Relaxed point defects in PbMg39O40 (Fmmm)

Each is one defect in a periodic cell, named by the atoms that it adds and removes. Nearby atoms may have rearranged, and its site needn't be the most stable one. Unless it was free, the lattice is the bulk crystal's, which may come from another functional.

One Pb vacancy (Mg156O160Pb3, charge -2), relaxed in r2SCAN:
319
Lattice="-11.99 0 0 0 0 -16.9645 0 -15.0129 -8.4822" pbc="T T T"
Mg -10.555 -13.54 -23.402
Mg -1.435 -13.54 -23.402
Mg -7.532 -13.463 -23.313
Mg -4.458 -13.463 -23.313
O -8.998 -11.96 -23.296
O -5.995 -11.981 -23.331
O -2.993 -11.959 -23.296
O -0.001 -11.982 -23.334
O -10.499 -13.478 -21.218
O -7.496 -13.469 -21.208
O -4.495 -13.469 -21.208
O -1.491 -13.479 -21.217
Mg -9.009 -11.996 -21.227
Mg -5.995 -11.983 -21.232
Mg -2.981 -11.996 -21.227
Mg -0.001 -11.999 -21.246
O -10.493 -10.481 -21.208
O -7.496 -10.48 -21.209
O -4.495 -10.48 -21.209
O -1.497 -10.481 -21.208
Mg -8.996 -9.001 -21.213
Mg -5.995 -8.998 -21.211
Mg -2.995 -9.001 -21.213
Mg 0 -9.001 -21.211
Mg -10.514 -13.459 -19.14
Mg -7.481 -13.451 -19.133
Mg -4.509 -13.451 -19.133
Mg -1.476 -13.459 -19.14
O -8.996 -11.985 -19.083
O -5.995 -11.954 -19.129
O -2.994 -11.985 -19.083
O 0 -11.956 -19.131
Mg -10.496 -10.48 -19.104
Mg -7.495 -10.48 -19.104
Mg -4.496 -10.48 -19.104
Mg -1.495 -10.48 -19.104
O -8.993 -8.995 -19.091
O -5.995 -8.99 -19.09
O -2.997 -8.995 -19.091
O 0 -8.987 -19.088
Mg -10.493 -7.498 -19.088
Mg -7.495 -7.503 -19.09
Mg -4.495 -7.503 -19.09
Mg -1.497 -7.498 -19.088
O -8.994 -6.025 -19.087
O -5.995 -6.019 -19.09
O -2.996 -6.025 -19.088
O 0 -6.015 -19.09
Mg -10.495 -4.505 -19.078
Mg -7.503 -4.523 -19.082
Mg -4.488 -4.523 -19.082
Mg -1.495 -4.505 -19.078
O -10.614 -13.315 -16.964
O -7.372 -13.314 -16.964
O -4.619 -13.314 -16.964
O -1.376 -13.315 -16.964
Mg -8.995 -11.927 -16.964
Mg -5.995 -11.892 -16.964
Mg -2.996 -11.927 -16.964
Mg 0 -11.892 -16.964
O -10.49 -10.446 -16.964
O -7.497 -10.447 -16.964
O -4.494 -10.447 -16.964
O -1.5 -10.446 -16.964
Mg -8.994 -8.98 -16.964
Mg -5.995 -8.974 -16.964
Mg -2.996 -8.98 -16.964
Mg 0 -8.968 -16.964
O -10.492 -7.501 -16.964
O -7.495 -7.508 -16.964
O -4.496 -7.508 -16.964
O -1.499 -7.501 -16.964
Mg -8.995 -6.018 -16.964
Mg -5.995 -6.022 -16.964
Mg -2.996 -6.018 -16.964
Mg 0 -5.991 -16.964
O -10.491 -4.553 -16.964
O -7.493 -4.567 -16.964
O -4.498 -4.567 -16.965
O -1.499 -4.553 -16.964
Mg -9.035 -3.071 -16.965
Mg -5.995 -3.077 -16.964
Mg -2.955 -3.07 -16.964
Mg 0 -2.929 -16.964
O -7.613 -1.707 -16.964
O -4.377 -1.706 -16.964
O -10.421 -1.628 -16.965
O -1.567 -1.628 -16.964
Mg -10.496 -4.505 -14.851
Mg -1.495 -4.505 -14.851
O 0 -3.03 -14.852
Mg -10.555 -1.473 -14.92
Mg -1.435 -1.473 -14.92
O -8.991 0 -14.871
O -3 0 -14.871
Mg -10.514 -13.459 -14.789
Mg -7.481 -13.451 -14.795
Mg -4.51 -13.451 -14.796
Mg -1.476 -13.459 -14.788
O -8.996 -11.985 -14.846
O -5.996 -11.954 -14.8
O -2.994 -11.985 -14.846
O -0.001 -11.956 -14.798
Mg -10.496 -10.48 -14.824
Mg -7.495 -10.48 -14.825
Mg -4.496 -10.48 -14.825
Mg -1.495 -10.48 -14.825
O -8.994 -8.995 -14.838
O -5.995 -8.99 -14.839
O -2.997 -8.995 -14.838
O 0 -8.987 -14.841
Mg -10.494 -7.498 -14.841
Mg -7.495 -7.503 -14.839
Mg -4.496 -7.503 -14.839
Mg -1.497 -7.498 -14.841
O -8.994 -6.025 -14.841
O -5.995 -6.02 -14.839
O -2.996 -6.025 -14.841
O 0 -6.015 -14.839
Mg -7.503 -4.523 -14.847
Mg -4.488 -4.523 -14.847
O -8.998 -3.053 -14.814
O -2.993 -3.053 -14.814
O -5.995 -3.032 -14.849
Mg -7.532 -1.55 -14.831
Mg -4.458 -1.55 -14.831
O 0 0 -14.71
O -5.995 0 -14.62
Mg 0 -3.014 -12.764
Mg -9.012 0 -12.807
Mg -2.978 0 -12.808
O -10.499 -13.478 -12.711
O -7.496 -13.469 -12.72
O -4.495 -13.469 -12.721
O -1.491 -13.478 -12.711
Mg -9.009 -11.996 -12.702
Mg -5.995 -11.984 -12.697
Mg -2.981 -11.995 -12.702
Mg 0 -11.999 -12.683
O -10.493 -10.481 -12.72
O -7.496 -10.48 -12.719
O -4.495 -10.48 -12.72
O -1.497 -10.481 -12.72
Mg -8.995 -9.001 -12.716
Mg -5.995 -8.998 -12.718
Mg -2.995 -9.001 -12.716
Mg 0 -9.001 -12.718
O -10.492 -7.506 -12.723
O -7.496 -7.506 -12.723
O -4.495 -7.506 -12.723
O -1.499 -7.506 -12.723
Mg -8.995 -6.012 -12.731
Mg -5.995 -6.015 -12.729
Mg -2.995 -6.012 -12.731
Mg 0 -6.012 -12.729
O -10.493 -4.532 -12.726
O -7.496 -4.532 -12.727
O -4.495 -4.532 -12.727
O -1.497 -4.532 -12.726
Mg -9.009 -3.017 -12.745
Mg -5.995 -3.029 -12.75
Mg -2.981 -3.017 -12.745
O -10.499 -1.534 -12.735
O -7.495 -1.544 -12.726
O -4.495 -1.544 -12.726
O -1.491 -1.534 -12.735
Mg -5.995 0 -12.675
Mg 0 0 -12.731
O -8.992 0 -10.832
O -2.998 0 -10.833
Mg -10.514 -1.554 -10.658
Mg -7.481 -1.562 -10.651
Mg -4.509 -1.562 -10.651
Mg -1.476 -1.554 -10.658
Mg -7.532 -13.463 -10.615
Mg -4.458 -13.463 -10.616
O -8.998 -11.959 -10.632
O -5.995 -11.981 -10.598
O -2.993 -11.96 -10.633
O 0 -11.982 -10.595
Mg -10.495 -10.507 -10.595
Mg -7.503 -10.49 -10.6
Mg -4.488 -10.49 -10.6
Mg -1.495 -10.507 -10.595
O -8.994 -8.988 -10.605
O -5.995 -8.993 -10.608
O -2.996 -8.988 -10.605
O 0 -8.998 -10.607
Mg -10.493 -7.515 -10.606
Mg -7.495 -7.51 -10.608
Mg -4.496 -7.51 -10.608
Mg -1.497 -7.515 -10.606
O -8.993 -6.018 -10.609
O -5.995 -6.022 -10.607
O -2.997 -6.018 -10.609
O 0 -6.026 -10.606
Mg -10.495 -4.533 -10.622
Mg -7.495 -4.533 -10.622
Mg -4.496 -4.533 -10.622
Mg -1.495 -4.533 -10.622
O -5.995 -3.058 -10.647
O 0 -3.057 -10.649
O -8.996 -3.028 -10.601
O -2.994 -3.028 -10.601
O -5.995 0 -10.578
O 0 0 -10.58
Mg -10.556 -13.54 -10.527
Mg -1.435 -13.54 -10.527
O -10.423 -13.385 -8.482
O -1.569 -13.384 -8.482
O -7.613 -13.306 -8.482
O -4.378 -13.306 -8.482
Mg -0.001 -12.084 -8.482
Mg -9.035 -11.942 -8.482
Mg -5.995 -11.935 -8.482
Mg -2.956 -11.942 -8.482
O -10.491 -10.46 -8.482
O -1.499 -10.459 -8.482
O -7.493 -10.445 -8.482
O -4.498 -10.445 -8.482
Mg -8.995 -8.995 -8.482
Mg -5.995 -8.991 -8.482
Mg -2.996 -8.995 -8.482
Mg 0 -9.022 -8.482
O -10.492 -7.511 -8.482
O -7.495 -7.505 -8.482
O -4.496 -7.505 -8.482
O -1.499 -7.511 -8.482
Mg -8.994 -6.033 -8.482
Mg -5.995 -6.039 -8.482
Mg -2.996 -6.033 -8.482
Mg 0 -6.045 -8.482
O -10.49 -4.567 -8.482
O -7.497 -4.566 -8.482
O -4.494 -4.566 -8.482
O -1.5 -4.567 -8.482
Mg -8.995 -3.085 -8.482
Mg -5.995 -3.121 -8.482
Mg -2.996 -3.085 -8.482
Mg 0 -3.121 -8.482
O -10.614 -1.698 -8.482
O -7.371 -1.699 -8.482
O -4.619 -1.699 -8.482
O -1.376 -1.698 -8.482
Pb -8.992 0 -8.482
Mg -5.995 0 -8.482
Pb -2.999 0 -8.482
Mg 0 0 -8.482
Mg -10.496 -10.507 -6.369
Mg -7.503 -10.49 -6.364
Mg -4.488 -10.489 -6.364
Mg -1.495 -10.507 -6.369
O -8.994 -8.988 -6.359
O -5.996 -8.993 -6.357
O -2.997 -8.988 -6.359
O -0.001 -8.998 -6.357
Mg -10.494 -7.515 -6.358
Mg -7.495 -7.51 -6.357
Mg -4.496 -7.51 -6.357
Mg -1.497 -7.515 -6.358
O -8.994 -6.018 -6.356
O -5.995 -6.022 -6.357
O -2.997 -6.018 -6.356
O 0 -6.026 -6.359
O -8.996 -3.028 -6.364
O -2.994 -3.028 -6.364
O -5.995 0 -6.386
O 0 0 -6.385
Mg -10.496 -4.533 -6.342
Mg -7.495 -4.533 -6.342
Mg -4.496 -4.533 -6.343
Mg -1.495 -4.533 -6.342
O -5.995 -3.058 -6.318
O 0 -3.057 -6.316
Mg -10.514 -1.554 -6.306
Mg -7.481 -1.562 -6.313
Mg -4.51 -1.561 -6.313
Mg -1.476 -1.554 -6.306
O -8.993 0 -6.132
O -2.999 0 -6.132
Mg -5.995 0 -4.29
O -10.492 -7.506 -4.241
O -7.496 -7.506 -4.241
O -4.495 -7.506 -4.241
O -1.499 -7.506 -4.241
Mg -8.995 -6.012 -4.234
Mg -5.995 -6.015 -4.236
Mg -2.995 -6.012 -4.234
Mg 0 -6.012 -4.235
O -10.493 -4.532 -4.238
O -7.496 -4.532 -4.237
O -4.495 -4.532 -4.238
O -1.497 -4.532 -4.238
Mg -9.009 -3.017 -4.219
Mg -5.995 -3.029 -4.215
Mg -2.981 -3.017 -4.22
Mg 0 -3.014 -4.2
O -10.499 -1.534 -4.229
O -7.495 -1.544 -4.238
O -4.495 -1.544 -4.238
O -1.491 -1.534 -4.229
Mg -9.013 0 -4.157
Mg -2.978 0 -4.157
Mg 0 0 -4.233
O -5.995 0 -2.344
O 0 0 -2.254
O -8.998 -3.053 -2.15
O -2.992 -3.053 -2.15
O -5.995 -3.031 -2.116
O 0 -3.03 -2.112
Mg -7.532 -1.55 -2.133
Mg -4.458 -1.55 -2.133
O -8.991 0 -2.093
O -3 0 -2.094
Mg -10.555 -1.473 -2.045
Mg -1.435 -1.473 -2.045
Mg -9.18 0 0
Pb -5.995 0 0
Mg -2.811 0 0
